Relaxed crystal structures

W4Si (I4/m), relaxed in r2SCAN:
{"group": "I4/m", "cell": {"a": 6.883, "c": 3.195}, "sites": [["W", "8h", 0.1997, 0.3966, 0], ["Si", "2a", 0, 0, 0]]}

W4Tc (R-3m), relaxed in r2SCAN:
{"group": "R-3m", "cell": {"a": 4.451, "c": 13.647}, "sites": [["Tc", "3a", 0, 0, 0], ["W", "6c", 0, 0, 0.2015], ["W", "6c", 0, 0, 0.4008]]}

W4Tc (I4/mmm), relaxed in r2SCAN:
{"group": "I4/mmm", "cell": {"a": 3.148, "c": 15.755}, "sites": [["Tc", "2a", 0, 0, 0], ["W", "4e", 0, 0, 0.1995], ["W", "4e", 0, 0, 0.4003]]}

W4Tc (P42/mmc), relaxed in r2SCAN:
{"group": "P4_2/mmc", "cell": {"a": 5.012, "c": 25.061}, "sites": [["W", "2c", 0, 0.5, 0], ["Tc", "4i", 0, 0.5, 0.2], ["Tc", "4i", 0, 0.5, 0.3993], ["W", "4g", 0, 0, 0.0503], ["W", "4g", 0, 0, 0.1502], ["W", "2e", 0, 0, 0.25], ["W", "4k", 0.2494, 0.5, 0.5], ["W", "8p", 0.5, 0.2501, 0.2003], ["W", "8p", 0.5, 0.2502, 0.3996]]}

W4Tc (I4/m), relaxed in revTPSS:
{"group": "I4/m", "cell": {"a": 7.005, "c": 3.133}, "sites": [["W", "8h", 0.1989, 0.3976, 0], ["Tc", "2a", 0, 0, 0]]}
